Relaxed point defects in Zr2Pd (I4/mmm)

Each is one defect in a periodic cell, named by the atoms that it adds and removes. Nearby atoms may have rearranged, and its site needn't be the most stable one. Unless it was free, the lattice is the bulk crystal's, which may come from another functional.

One Zr vacancy (Pd16Zr31, net moment 2.4 μB), relaxed in r2SCAN:
47
Lattice="-6.666 -6.666 0 6.666 -6.666 0 0 0 10.8117" pbc="T T T"
Pd 0 -6.666 0.015
Pd -3.333 -3.333 0.066
Pd 3.333 -3.333 0.066
Zr -1.672 -8.338 1.691
Zr 1.672 -8.338 1.691
Zr -5.016 -5.016 1.705
Zr -1.672 -4.994 1.691
Zr 1.672 -4.994 1.691
Zr 5.016 -5.016 1.705
Zr -1.65 -1.65 1.705
Zr 1.65 -1.65 1.705
Zr 0 -10.032 3.731
Zr -3.366 -6.666 3.731
Zr 0 -6.666 3.691
Zr 3.366 -6.666 3.731
Zr -3.333 -3.333 3.677
Zr 0 -3.3 3.731
Zr 3.333 -3.333 3.677
Pd -1.624 -8.29 5.355
Pd 1.624 -8.29 5.355
Pd -4.962 -4.962 5.421
Pd -1.624 -5.042 5.355
Pd 1.624 -5.042 5.355
Pd 4.962 -4.962 5.421
Pd -1.704 -1.704 5.421
Pd 1.704 -1.704 5.421
Zr 0 0 6.928
Zr 0 -9.986 7.08
Zr -3.32 -6.666 7.08
Zr 0 -6.666 7.125
Zr 3.32 -6.666 7.08
Zr -3.333 -3.333 7.057
Zr 0 -3.346 7.08
Zr 3.333 -3.333 7.057
Zr -1.677 -8.343 9.128
Zr 1.677 -8.343 9.128
Zr -5.011 -5.011 9.08
Zr -1.677 -4.989 9.128
Zr 1.677 -4.989 9.128
Zr 5.011 -5.011 9.08
Zr -1.655 -1.655 9.08
Zr 1.655 -1.655 9.08
Pd 0 0 10.749
Pd 0 -10.026 10.799
Pd -3.36 -6.666 10.799
Pd 3.36 -6.666 10.799
Pd 0 -3.306 10.799
